Relaxed structures: Cmcm Pd3Te2(110) on R3m MoS2(0001)

2 cells of Pd3Te2(110) on 12 of MoS2(0001), with [1-10] along [1-210]; the film is strained by +3.6% and −4.2% in the plane and +0.5% along its normal. The learned potential PET-MAD placed the film on the substrate, for up to three pairs of terminations. DFT then relaxed up to 6 Å on each side of the interface, with the rest of the substrate held and the rest of the film rigid, and the same atoms of each slab alone.

The interface (48 Mo, 48 Pd, 96 S and 32 Te atoms), relaxed in r2SCAN+rVV10:
224
Lattice="-6.3551 0 0 0 -16.5111 0 0 0 50.4" pbc="T T F"
S -4.768 -15.585 6.523
S -1.591 -15.585 6.523
S -3.18 -12.833 6.523
S -0.002 -12.833 6.523
S -4.768 -10.081 6.523
S -1.591 -10.081 6.523
S -3.18 -7.329 6.523
S -0.002 -7.329 6.523
S -4.768 -4.577 6.523
S -1.591 -4.577 6.523
S -3.18 -1.825 6.523
S -0.002 -1.825 6.523
Mo -3.18 -16.503 8.077
Mo -0.003 -16.503 8.077
Mo -4.769 -13.751 8.077
Mo -1.591 -13.751 8.077
Mo -3.18 -10.999 8.077
Mo -0.003 -10.999 8.077
Mo -4.769 -8.247 8.077
Mo -1.591 -8.247 8.077
Mo -3.18 -5.495 8.077
Mo -0.003 -5.495 8.077
Mo -4.769 -2.743 8.077
Mo -1.591 -2.743 8.077
S -4.768 -15.584 9.631
S -1.591 -15.584 9.631
S -3.179 -12.832 9.631
S -0.002 -12.832 9.631
S -4.768 -10.08 9.631
S -1.591 -10.08 9.631
S -3.179 -7.328 9.631
S -0.002 -7.328 9.631
S -4.768 -4.576 9.631
S -1.591 -4.576 9.631
S -3.179 -1.824 9.631
S -0.002 -1.824 9.631
S -4.766 -13.759 12.666
S -1.589 -13.759 12.666
S -3.178 -11.007 12.666
S 0 -11.007 12.666
S -4.766 -8.255 12.666
S -1.589 -8.255 12.666
S -3.178 -5.504 12.666
S 0 -5.504 12.666
S -4.766 -2.752 12.666
S -1.589 -2.752 12.666
S -3.178 0 12.666
S 0 0 12.666
Mo -3.178 -14.677 14.22
Mo 0 -14.677 14.22
Mo -4.766 -11.925 14.22
Mo -1.589 -11.925 14.22
Mo -3.178 -9.173 14.22
Mo 0 -9.173 14.22
Mo -4.766 -6.421 14.22
Mo -1.589 -6.421 14.22
Mo -3.178 -3.669 14.22
Mo 0 -3.669 14.22
Mo -4.766 -0.917 14.22
Mo -1.589 -0.917 14.22
S -4.766 -13.759 15.775
S -1.589 -13.759 15.775
S -3.178 -11.007 15.775
S 0 -11.007 15.775
S -4.766 -8.255 15.775
S -1.589 -8.255 15.775
S -3.178 -5.504 15.775
S 0 -5.504 15.775
S -4.766 -2.752 15.775
S -1.589 -2.752 15.775
S -3.178 0 15.775
S 0 0 15.775
S -3.178 -14.677 18.869
S 0 -14.677 18.869
S -4.766 -11.925 18.869
S -1.589 -11.925 18.869
S -3.178 -9.173 18.869
S 0 -9.173 18.869
S -4.766 -6.421 18.869
S -1.589 -6.421 18.869
S -3.178 -3.669 18.869
S 0 -3.669 18.869
S -4.766 -0.917 18.869
S -1.589 -0.917 18.869
Mo -4.766 -15.594 20.423
Mo -1.589 -15.594 20.423
Mo -3.178 -12.842 20.423
Mo 0 -12.842 20.423
Mo -4.766 -10.09 20.423
Mo -1.589 -10.09 20.423
Mo -3.178 -7.338 20.423
Mo 0 -7.338 20.423
Mo -4.766 -4.586 20.423
Mo -1.589 -4.586 20.423
Mo -3.178 -1.835 20.423
Mo 0 -1.835 20.423
S -3.178 -14.677 21.978
S 0 -14.677 21.978
S -4.766 -11.925 21.978
S -1.589 -11.925 21.978
S -3.178 -9.173 21.978
S 0 -9.173 21.978
S -4.766 -6.421 21.978
S -1.589 -6.421 21.978
S -3.178 -3.669 21.978
S 0 -3.669 21.978
S -4.766 -0.917 21.978
S -1.589 -0.917 21.978
S -4.732 -15.582 24.97
S -1.56 -15.595 24.954
S -6.31 -12.84 25.008
S -3.149 -12.843 25.01
S -4.753 -10.122 25.002
S -1.564 -10.122 25.008
S -3.159 -7.351 24.957
S -6.33 -7.337 24.974
S -4.76 -4.579 24.993
S -1.558 -4.592 24.992
S -6.315 -1.874 24.982
S -3.147 -1.859 24.996
Mo -1.544 -13.764 26.535
Mo -4.76 -8.278 26.521
Mo -1.549 -8.27 26.515
Mo -3.167 -5.493 26.516
Mo -1.552 -2.763 26.548
Mo -6.322 -0.027 26.489
Mo -3.146 -0.009 26.514
Mo -4.731 -13.765 26.566
Mo -6.333 -11.022 26.578
Mo -3.158 -11.012 26.568
Mo -6.334 -5.515 26.557
Mo -4.734 -2.76 26.565
S -1.533 -15.617 28.029
S -3.152 -7.345 27.961
S -4.76 -15.632 28.059
S -6.329 -12.857 28.139
S -3.108 -12.851 28.132
S -4.749 -10.095 28.125
S -1.583 -10.075 28.15
S -6.334 -7.352 28.111
S -4.746 -4.599 28.116
S -1.589 -4.593 28.13
S -6.33 -1.842 28.119
S -3.107 -1.819 28.12
Pd -2.007 -9.778 30.535
Pd -2.012 -4.719 30.529
Te -3.104 -15.45 30.581
Pd -2.104 -12.935 30.609
Pd -2.132 -1.471 30.595
Te -3.08 -7.244 30.657
Pd -6.241 -3.077 31.209
Pd -6.221 -11.365 31.272
Pd -0.598 -7.238 31.315
Pd -0.649 -15.471 31.403
Te -3.72 -11.344 31.919
Pd -4.713 -8.854 31.912
Pd -4.716 -5.603 31.886
Te -3.733 -3.11 31.88
Pd -4.708 -0.551 31.935
Pd -4.708 -13.89 31.963
Te -0.767 -1.143 32.922
Te -0.763 -13.31 32.952
Te -0.742 -9.376 32.981
Te -0.745 -5.072 32.954
Te -4.068 -15.493 33.999
Te -4.055 -7.215 33.968
Pd -3.178 -12.858 34.227
Pd -3.18 -9.826 34.23
Pd -3.181 -4.612 34.206
Pd -3.182 -1.608 34.2
Pd -1.553 -15.486 34.625
Pd -1.55 -7.222 34.641
Pd -0.88 -3.098 34.945
Pd -0.88 -11.353 34.953
Pd -5.702 -13.944 35.44
Pd -5.701 -8.761 35.439
Pd -5.702 -5.689 35.44
Pd -5.701 -0.505 35.439
Te -4.745 -11.354 35.737
Te -4.745 -3.099 35.737
Te -1.788 -13.415 36.684
Te -1.791 -9.291 36.683
Te -1.788 -5.16 36.684
Te -1.791 -1.036 36.683
Te -5.189 -15.48 37.631
Te -5.189 -7.225 37.631
Pd -4.23 -12.888 37.928
Pd -4.231 -9.824 37.931
Pd -4.23 -4.632 37.928
Pd -4.231 -1.569 37.931
Pd -2.697 -15.484 38.434
Pd -2.697 -7.228 38.434
Pd -1.966 -11.354 38.661
Pd -1.966 -3.098 38.661
Pd -0.396 -13.957 39.218
Pd -0.397 -8.748 39.213
Pd -0.396 -5.702 39.218
Pd -0.397 -0.493 39.213
Te -5.829 -11.356 39.529
Te -5.829 -3.1 39.529
Te -2.877 -13.403 40.344
Te -2.876 -9.306 40.343
Te -2.877 -5.147 40.344
Te -2.876 -1.051 40.343
Te -6.164 -15.487 41.447
Te -6.164 -7.231 41.447
Pd -5.224 -12.835 41.796
Pd -5.225 -9.882 41.797
Pd -5.224 -4.579 41.796
Pd -5.225 -1.626 41.797
Pd -3.601 -15.487 42.13
Pd -3.601 -7.232 42.13
Pd -2.9 -11.36 42.538
Pd -2.9 -3.104 42.538
Pd -1.39 -13.768 42.668
Pd -1.393 -8.948 42.673
Pd -1.39 -5.512 42.668
Pd -1.393 -0.692 42.673
Te -0.399 -11.359 43.485
Te -0.399 -3.103 43.485
Te -3.696 -13.512 43.94
Te -3.699 -9.21 43.944
Te -3.696 -5.256 43.94
Te -3.699 -0.954 43.944

The strained slab of Cmcm Pd3Te2(110) alone (48 Pd and 32 Te atoms), relaxed in r2SCAN+rVV10:
80
Lattice="-6.3551 0 0 0 -16.5111 0 0 0 28" pbc="T T F"
Te -3.199 -15.487 7.06
Te -3.198 -7.232 7.06
Pd -2.258 -13.106 7.924
Pd -2.258 -9.613 7.925
Pd -2.258 -4.851 7.924
Pd -2.258 -1.357 7.925
Pd -0.842 -15.487 8.313
Pd -0.842 -7.231 8.314
Pd -0.105 -11.359 8.457
Pd -0.106 -3.103 8.458
Pd -4.821 -14.01 8.753
Pd -4.82 -8.707 8.754
Pd -4.821 -5.755 8.752
Pd -4.821 -0.451 8.754
Te -3.9 -11.36 8.869
Te -3.901 -3.104 8.869
Te -0.745 -13.427 10.027
Te -0.744 -9.29 10.029
Te -0.745 -5.171 10.027
Te -0.745 -1.034 10.029
Te -4.117 -15.485 10.902
Te -4.117 -7.23 10.902
Pd -3.22 -9.852 11.149
Pd -3.221 -1.597 11.149
Pd -3.22 -12.865 11.151
Pd -3.22 -4.61 11.151
Pd -1.626 -15.484 11.732
Pd -1.626 -7.229 11.732
Pd -0.89 -11.358 11.934
Pd -0.89 -3.102 11.934
Pd -5.707 -13.947 12.44
Pd -5.707 -8.764 12.44
Pd -5.707 -5.692 12.44
Pd -5.707 -0.508 12.44
Te -4.751 -11.358 12.737
Te -4.751 -3.102 12.737
Te -1.794 -13.418 13.684
Te -1.797 -9.294 13.684
Te -1.794 -5.163 13.684
Te -1.797 -1.039 13.684
Te -5.194 -15.483 14.631
Te -5.194 -7.228 14.631
Pd -4.235 -12.891 14.929
Pd -4.237 -9.827 14.932
Pd -4.235 -4.635 14.929
Pd -4.237 -1.572 14.932
Pd -2.703 -15.487 15.434
Pd -2.703 -7.231 15.434
Pd -1.972 -11.357 15.662
Pd -1.972 -3.102 15.662
Pd -0.402 -13.96 16.218
Pd -0.403 -8.751 16.213
Pd -0.402 -5.705 16.218
Pd -0.403 -0.496 16.213
Te -5.835 -11.359 16.529
Te -5.835 -3.103 16.529
Te -2.883 -13.406 17.344
Te -2.882 -9.309 17.344
Te -2.883 -5.15 17.344
Te -2.882 -1.054 17.344
Te -6.17 -15.49 18.447
Te -6.17 -7.235 18.447
Pd -5.229 -12.838 18.796
Pd -5.23 -9.885 18.797
Pd -5.229 -4.582 18.796
Pd -5.23 -1.629 18.797
Pd -3.607 -15.49 19.13
Pd -3.607 -7.235 19.13
Pd -2.906 -11.363 19.538
Pd -2.906 -3.107 19.538
Pd -1.396 -13.771 19.669
Pd -1.399 -8.951 19.673
Pd -1.396 -5.515 19.669
Pd -1.399 -0.695 19.673
Te -0.405 -11.362 20.485
Te -0.405 -3.107 20.485
Te -3.702 -13.515 20.941
Te -3.705 -9.213 20.944
Te -3.702 -5.259 20.941
Te -3.705 -0.957 20.944

The interface (48 Mo, 48 Pd, 96 S and 32 Te atoms), relaxed in r2SCAN+rVV10:
224
Lattice="-6.3551 0 0 0 -16.5111 0 0 0 51.84" pbc="T T F"
S -4.768 -15.585 6.586
S -1.591 -15.585 6.586
S -3.18 -12.833 6.586
S -0.002 -12.833 6.586
S -4.768 -10.081 6.586
S -1.591 -10.081 6.586
S -3.18 -7.329 6.586
S -0.002 -7.329 6.586
S -4.768 -4.577 6.586
S -1.591 -4.577 6.586
S -3.18 -1.825 6.586
S -0.002 -1.825 6.586
Mo -3.18 -16.503 8.14
Mo -0.003 -16.503 8.14
Mo -4.769 -13.751 8.14
Mo -1.591 -13.751 8.14
Mo -3.18 -10.999 8.14
Mo -0.003 -10.999 8.14
Mo -4.769 -8.247 8.14
Mo -1.591 -8.247 8.14
Mo -3.18 -5.495 8.14
Mo -0.003 -5.495 8.14
Mo -4.769 -2.743 8.14
Mo -1.591 -2.743 8.14
S -4.768 -15.584 9.694
S -1.591 -15.584 9.694
S -3.179 -12.832 9.694
S -0.002 -12.832 9.694
S -4.768 -10.08 9.694
S -1.591 -10.08 9.694
S -3.179 -7.328 9.694
S -0.002 -7.328 9.694
S -4.768 -4.576 9.694
S -1.591 -4.576 9.694
S -3.179 -1.824 9.694
S -0.002 -1.824 9.694
S -4.766 -13.759 12.729
S -1.589 -13.759 12.729
S -3.178 -11.007 12.729
S 0 -11.007 12.729
S -4.766 -8.255 12.729
S -1.589 -8.255 12.729
S -3.178 -5.504 12.729
S 0 -5.504 12.729
S -4.766 -2.752 12.729
S -1.589 -2.752 12.729
S -3.178 0 12.729
S 0 0 12.729
Mo -3.178 -14.677 14.284
Mo 0 -14.677 14.284
Mo -4.766 -11.925 14.284
Mo -1.589 -11.925 14.284
Mo -3.178 -9.173 14.284
Mo 0 -9.173 14.284
Mo -4.766 -6.421 14.284
Mo -1.589 -6.421 14.284
Mo -3.178 -3.669 14.284
Mo 0 -3.669 14.284
Mo -4.766 -0.917 14.284
Mo -1.589 -0.917 14.284
S -4.766 -13.759 15.839
S -1.589 -13.759 15.839
S -3.178 -11.007 15.839
S 0 -11.007 15.839
S -4.766 -8.255 15.839
S -1.589 -8.255 15.839
S -3.178 -5.504 15.839
S 0 -5.504 15.839
S -4.766 -2.752 15.839
S -1.589 -2.752 15.839
S -3.178 0 15.839
S 0 0 15.839
S -3.178 -14.677 18.932
S 0 -14.677 18.932
S -4.766 -11.925 18.932
S -1.589 -11.925 18.932
S -3.178 -9.173 18.932
S 0 -9.173 18.932
S -4.766 -6.421 18.932
S -1.589 -6.421 18.932
S -3.178 -3.669 18.932
S 0 -3.669 18.932
S -4.766 -0.917 18.932
S -1.589 -0.917 18.932
Mo -4.766 -15.594 20.486
Mo -1.589 -15.594 20.486
Mo -3.178 -12.842 20.486
Mo 0 -12.842 20.486
Mo -4.766 -10.09 20.486
Mo -1.589 -10.09 20.486
Mo -3.178 -7.338 20.486
Mo 0 -7.338 20.486
Mo -4.766 -4.586 20.486
Mo -1.589 -4.586 20.486
Mo -3.178 -1.835 20.486
Mo 0 -1.835 20.486
S -3.178 -14.677 22.041
S 0 -14.677 22.041
S -4.766 -11.925 22.041
S -1.589 -11.925 22.041
S -3.178 -9.173 22.041
S 0 -9.173 22.041
S -4.766 -6.421 22.041
S -1.589 -6.421 22.041
S -3.178 -3.669 22.041
S 0 -3.669 22.041
S -4.766 -0.917 22.041
S -1.589 -0.917 22.041
S -4.771 -15.601 25.091
S -1.596 -15.599 25.092
S -6.354 -12.858 25.105
S -3.181 -12.861 25.1
S -4.768 -10.111 25.09
S -1.583 -10.118 25.085
S -6.344 -7.352 25.067
S -3.171 -7.356 25.071
S -4.755 -4.599 25.067
S -1.591 -4.596 25.07
S -3.174 -1.839 25.078
S -0.001 -1.847 25.075
Mo -3.179 -11.022 26.641
Mo -4.758 -8.27 26.63
Mo -1.578 -8.273 26.62
Mo -6.35 -5.506 26.614
Mo -3.172 -5.52 26.628
Mo -4.758 -2.769 26.622
Mo -1.591 -2.769 26.629
Mo -3.184 -0.016 26.642
Mo -0.006 -0.018 26.635
Mo -4.768 -13.775 26.659
Mo -1.591 -13.769 26.655
Mo -6.352 -11.023 26.654
S -4.779 -15.623 28.194
S -1.599 -15.61 28.195
S -0.001 -12.855 28.221
S -3.178 -12.848 28.213
S -4.761 -10.096 28.206
S -1.593 -10.101 28.19
S -3.16 -7.359 28.172
S -6.346 -7.328 28.157
S -4.762 -4.601 28.182
S -1.585 -4.603 28.188
S -6.348 -1.869 28.169
S -3.178 -1.856 28.197
Te -0.411 -8.692 31.094
Te -0.415 -0.355 31.08
Te -3.651 -14.691 31.464
Te -3.691 -6.427 31.47
Pd -2.701 -12.333 32.247
Pd -2.741 -8.909 32.245
Pd -2.712 -4.076 32.223
Pd -2.731 -0.655 32.236
Pd -1.228 -14.759 32.54
Pd -1.238 -6.513 32.498
Pd -0.553 -10.657 32.83
Pd -0.543 -2.391 32.766
Pd -5.22 -16.185 33.147
Pd -5.242 -13.246 33.138
Pd -5.234 -7.925 33.147
Pd -5.258 -4.981 33.138
Te -4.349 -10.666 33.328
Te -4.351 -2.405 33.317
Te -1.207 -12.738 34.408
Te -1.224 -4.472 34.373
Te -1.233 -8.514 34.59
Te -1.223 -0.28 34.587
Te -4.56 -14.73 35.349
Te -4.565 -6.472 35.347
Pd -3.745 -9.108 35.523
Pd -3.743 -0.855 35.522
Pd -3.673 -12.109 35.591
Pd -3.679 -3.851 35.586
Pd -2.096 -14.715 36.21
Pd -2.099 -6.446 36.209
Pd -1.365 -10.611 36.394
Pd -1.367 -2.366 36.401
Pd -6.169 -16.255 36.88
Pd -6.17 -13.182 36.881
Pd -6.169 -7.999 36.88
Pd -6.17 -4.927 36.881
Te -5.213 -10.593 37.178
Te -5.213 -2.337 37.178
Te -2.256 -12.653 38.125
Te -2.259 -8.529 38.124
Te -2.256 -4.398 38.125
Te -2.259 -0.274 38.124
Te -5.657 -14.719 39.072
Te -5.657 -6.463 39.072
Pd -4.698 -12.126 39.37
Pd -4.699 -9.062 39.373
Pd -4.698 -3.87 39.37
Pd -4.699 -0.807 39.373
Pd -3.165 -14.722 39.875
Pd -3.165 -6.466 39.875
Pd -2.403 -10.57 40.053
Pd -2.403 -2.314 40.053
Pd -0.869 -16.216 40.663
Pd -0.825 -13.207 40.674
Pd -0.869 -7.96 40.663
Pd -0.825 -4.951 40.674
Te -6.286 -10.599 40.931
Te -6.286 -2.343 40.931
Te -3.305 -12.616 41.698
Te -3.305 -4.36 41.698
Te -3.344 -8.556 41.897
Te -3.344 -0.301 41.897
Te -0.172 -14.726 42.918
Te -0.172 -6.47 42.918
Pd -5.66 -9.087 43.138
Pd -5.66 -0.832 43.138
Pd -5.639 -11.994 43.171
Pd -5.639 -3.738 43.171
Pd -3.972 -14.687 43.487
Pd -3.972 -6.432 43.487
Pd -3.31 -10.561 43.775
Pd -3.31 -2.305 43.775
Pd -1.818 -16.4 43.979
Pd -1.776 -12.963 44.01
Pd -1.818 -8.145 43.979
Pd -1.776 -4.708 44.01
Te -0.873 -10.504 44.84
Te -0.873 -2.248 44.84
Te -4.074 -12.691 45.274
Te -4.074 -4.436 45.274

The strained slab of Cmcm Pd3Te2(110) alone (48 Pd and 32 Te atoms), relaxed in r2SCAN+rVV10:
80
Lattice="-6.3551 0 0 0 -16.5111 0 0 0 28" pbc="T T F"
Te -0.48 -8.632 6.892
Te -0.478 -0.378 6.892
Te -3.703 -14.714 7.319
Te -3.704 -6.457 7.319
Pd -2.763 -8.909 8.139
Pd -2.762 -0.655 8.137
Pd -2.747 -12.369 8.169
Pd -2.748 -4.112 8.169
Pd -1.268 -14.776 8.397
Pd -1.269 -6.519 8.397
Pd -0.578 -10.639 8.644
Pd -0.577 -2.385 8.644
Pd -5.28 -16.209 8.989
Pd -5.281 -13.27 9.023
Pd -5.282 -7.954 8.989
Pd -5.282 -5.013 9.023
Te -4.388 -10.673 9.202
Te -4.388 -2.416 9.203
Te -1.223 -12.727 10.273
Te -1.224 -4.471 10.274
Te -1.253 -8.541 10.463
Te -1.253 -0.286 10.463
Te -4.593 -14.764 11.212
Te -4.593 -6.509 11.212
Pd -3.772 -9.136 11.395
Pd -3.771 -0.879 11.398
Pd -3.708 -12.134 11.461
Pd -3.708 -3.878 11.461
Pd -2.127 -14.73 12.077
Pd -2.127 -6.475 12.077
Pd -1.398 -10.636 12.278
Pd -1.398 -2.38 12.277
Pd -6.199 -16.287 12.756
Pd -6.2 -13.214 12.757
Pd -6.199 -8.031 12.756
Pd -6.2 -4.959 12.757
Te -5.244 -10.625 13.054
Te -5.244 -2.369 13.054
Te -2.287 -12.685 14.001
Te -2.289 -8.561 14.001
Te -2.287 -4.43 14.001
Te -2.289 -0.306 14.001
Te -5.687 -14.751 14.948
Te -5.687 -6.495 14.948
Pd -4.728 -12.158 15.246
Pd -4.729 -9.094 15.249
Pd -4.728 -3.902 15.246
Pd -4.729 -0.839 15.249
Pd -3.195 -14.754 15.751
Pd -3.195 -6.498 15.751
Pd -2.433 -10.602 15.929
Pd -2.433 -2.346 15.929
Pd -0.899 -16.248 16.539
Pd -0.899 -7.992 16.539
Pd -0.855 -13.239 16.55
Pd -0.855 -4.983 16.55
Te -6.316 -10.631 16.808
Te -6.316 -2.375 16.808
Te -3.335 -12.648 17.575
Te -3.335 -4.392 17.575
Te -3.374 -8.588 17.773
Te -3.374 -0.333 17.773
Te -0.202 -14.758 18.794
Te -0.202 -6.502 18.794
Pd -5.669 -12.026 19.047
Pd -5.69 -9.119 19.014
Pd -5.669 -3.77 19.047
Pd -5.69 -0.864 19.014
Pd -4.002 -14.719 19.363
Pd -4.002 -6.464 19.363
Pd -3.34 -10.593 19.651
Pd -3.34 -2.337 19.651
Pd -1.848 -16.432 19.855
Pd -1.806 -12.995 19.886
Pd -1.848 -8.177 19.855
Pd -1.806 -4.74 19.886
Te -0.903 -10.536 20.716
Te -0.903 -2.28 20.716
Te -4.104 -12.723 21.15
Te -4.104 -4.468 21.15

The interface (48 Mo, 48 Pd, 96 S and 32 Te atoms), relaxed in r2SCAN+rVV10:
224
Lattice="-6.3551 0 0 0 -16.5111 0 0 0 51.84" pbc="T T F"
S -4.768 -15.585 6.634
S -1.591 -15.585 6.634
S -3.18 -12.833 6.634
S -0.002 -12.833 6.634
S -4.768 -10.081 6.634
S -1.591 -10.081 6.634
S -3.18 -7.329 6.634
S -0.002 -7.329 6.634
S -4.768 -4.577 6.634
S -1.591 -4.577 6.634
S -3.18 -1.825 6.634
S -0.002 -1.825 6.634
Mo -3.18 -16.503 8.188
Mo -0.003 -16.503 8.188
Mo -4.769 -13.751 8.188
Mo -1.591 -13.751 8.188
Mo -3.18 -10.999 8.188
Mo -0.003 -10.999 8.188
Mo -4.769 -8.247 8.188
Mo -1.591 -8.247 8.188
Mo -3.18 -5.495 8.188
Mo -0.003 -5.495 8.188
Mo -4.769 -2.743 8.188
Mo -1.591 -2.743 8.188
S -4.768 -15.584 9.742
S -1.591 -15.584 9.742
S -3.179 -12.832 9.742
S -0.002 -12.832 9.742
S -4.768 -10.08 9.742
S -1.591 -10.08 9.742
S -3.179 -7.328 9.742
S -0.002 -7.328 9.742
S -4.768 -4.576 9.742
S -1.591 -4.576 9.742
S -3.179 -1.824 9.742
S -0.002 -1.824 9.742
S -4.766 -13.759 12.777
S -1.589 -13.759 12.777
S -3.178 -11.007 12.777
S 0 -11.007 12.777
S -4.766 -8.255 12.777
S -1.589 -8.255 12.777
S -3.178 -5.504 12.777
S 0 -5.504 12.777
S -4.766 -2.752 12.777
S -1.589 -2.752 12.777
S -3.178 0 12.777
S 0 0 12.777
Mo -3.178 -14.677 14.331
Mo 0 -14.677 14.331
Mo -4.766 -11.925 14.331
Mo -1.589 -11.925 14.331
Mo -3.178 -9.173 14.331
Mo 0 -9.173 14.331
Mo -4.766 -6.421 14.331
Mo -1.589 -6.421 14.331
Mo -3.178 -3.669 14.331
Mo 0 -3.669 14.331
Mo -4.766 -0.917 14.331
Mo -1.589 -0.917 14.331
S -4.766 -13.759 15.887
S -1.589 -13.759 15.887
S -3.178 -11.007 15.887
S 0 -11.007 15.887
S -4.766 -8.255 15.887
S -1.589 -8.255 15.887
S -3.178 -5.504 15.887
S 0 -5.504 15.887
S -4.766 -2.752 15.887
S -1.589 -2.752 15.887
S -3.178 0 15.887
S 0 0 15.887
S -3.178 -14.677 18.98
S 0 -14.677 18.98
S -4.766 -11.925 18.98
S -1.589 -11.925 18.98
S -3.178 -9.173 18.98
S 0 -9.173 18.98
S -4.766 -6.421 18.98
S -1.589 -6.421 18.98
S -3.178 -3.669 18.98
S 0 -3.669 18.98
S -4.766 -0.917 18.98
S -1.589 -0.917 18.98
Mo -4.766 -15.594 20.534
Mo -1.589 -15.594 20.534
Mo -3.178 -12.842 20.534
Mo 0 -12.842 20.534
Mo -4.766 -10.09 20.534
Mo -1.589 -10.09 20.534
Mo -3.178 -7.338 20.534
Mo 0 -7.338 20.534
Mo -4.766 -4.586 20.534
Mo -1.589 -4.586 20.534
Mo -3.178 -1.835 20.534
Mo 0 -1.835 20.534
S -3.178 -14.677 22.089
S 0 -14.677 22.089
S -4.766 -11.925 22.089
S -1.589 -11.925 22.089
S -3.178 -9.173 22.089
S 0 -9.173 22.089
S -4.766 -6.421 22.089
S -1.589 -6.421 22.089
S -3.178 -3.669 22.089
S 0 -3.669 22.089
S -4.766 -0.917 22.089
S -1.589 -0.917 22.089
S -4.763 -15.605 25.148
S -6.352 -12.86 25.136
S -3.17 -12.856 25.135
S -4.767 -10.1 25.127
S -1.588 -10.095 25.124
S -6.351 -7.348 25.13
S -3.178 -7.347 25.13
S -4.767 -4.591 25.128
S -1.589 -4.596 25.128
S -6.353 -1.834 25.136
S -3.17 -1.836 25.135
S -1.586 -15.604 25.15
Mo -4.761 -13.766 26.694
Mo -1.583 -13.77 26.698
Mo -3.172 -11.014 26.678
Mo -0.005 -11.02 26.678
Mo -4.765 -8.264 26.686
Mo -1.586 -8.262 26.682
Mo -3.177 -5.513 26.682
Mo -0.003 -5.515 26.681
Mo -4.764 -2.753 26.681
Mo -1.582 -2.767 26.685
Mo -6.353 -0.009 26.703
Mo -3.173 -0.009 26.703
S -3.167 -12.838 28.237
S -4.772 -10.109 28.219
S -1.587 -10.092 28.237
S -6.352 -7.347 28.249
S -3.174 -7.347 28.241
S -4.773 -4.585 28.219
S -1.589 -4.604 28.242
S -3.165 -1.857 28.236
S -4.764 -15.599 28.253
S -1.586 -15.602 28.267
S -6.35 -12.845 28.252
S -6.352 -1.85 28.252
Te -4.383 -13.689 31.378
Te -4.296 -9.228 31.381
Te -4.293 -5.485 31.377
Te -4.377 -1.014 31.368
Te -1.369 -11.462 31.779
Te -1.365 -3.244 31.773
Pd -5.189 -3.262 32.448
Pd -5.195 -11.444 32.465
Pd -0.311 -9.082 32.589
Pd -0.306 -5.622 32.585
Pd -0.34 -13.79 32.674
Pd -0.335 -0.918 32.665
Pd -4.556 -15.611 33.222
Pd -4.495 -7.355 33.261
Pd -2.893 -12.935 33.494
Pd -2.845 -9.972 33.513
Pd -2.844 -4.73 33.508
Pd -2.891 -1.77 33.49
Te -1.947 -15.614 33.77
Te -1.906 -7.349 33.824
Te -5.22 -13.539 34.981
Te -5.225 -9.455 34.964
Te -5.222 -5.259 34.965
Te -5.22 -1.175 34.978
Te -2.222 -11.491 35.748
Te -2.222 -3.22 35.747
Pd -1.367 -14.122 35.99
Pd -1.356 -8.866 36.026
Pd -1.354 -5.845 36.032
Pd -1.365 -0.592 35.992
Pd -6.106 -11.486 36.604
Pd -6.106 -3.231 36.604
Pd -5.376 -15.612 36.831
Pd -5.376 -7.356 36.831
Pd -3.839 -13.019 37.333
Pd -3.84 -9.946 37.333
Pd -3.839 -4.763 37.333
Pd -3.84 -1.691 37.333
Te -2.884 -15.612 37.63
Te -2.884 -7.357 37.63
Te -6.285 -13.549 38.577
Te -6.282 -9.417 38.577
Te -6.285 -5.293 38.577
Te -6.282 -1.162 38.577
Te -3.327 -11.483 39.524
Te -3.327 -3.227 39.524
Pd -2.369 -14.082 39.825
Pd -2.368 -8.89 39.822
Pd -2.369 -5.826 39.825
Pd -2.368 -0.634 39.822
Pd -0.83 -11.488 40.334
Pd -0.83 -3.233 40.334
Pd -0.079 -15.615 40.539
Pd -0.079 -7.359 40.539
Pd -4.876 -12.98 41.116
Pd -4.875 -9.993 41.121
Pd -4.876 -4.724 41.116
Pd -4.875 -1.737 41.121
Te -3.944 -15.616 41.372
Te -3.944 -7.361 41.372
Te -1.008 -9.405 42.248
Te -1.008 -1.15 42.248
Te -1.006 -13.573 42.251
Te -1.006 -5.317 42.251
Te -4.154 -11.497 43.395
Te -4.154 -3.241 43.395
Pd -3.251 -14.156 43.563
Pd -3.251 -8.83 43.559
Pd -3.251 -5.901 43.563
Pd -3.251 -0.574 43.559
Pd -1.59 -11.491 43.778
Pd -1.59 -3.235 43.778
Pd -0.88 -15.621 43.961
Pd -0.88 -7.366 43.961
Pd -5.799 -13.246 44.306
Pd -5.794 -9.744 44.296
Pd -5.799 -4.991 44.306
Pd -5.794 -1.489 44.296
Te -4.893 -15.623 45.216
Te -4.893 -7.367 45.216
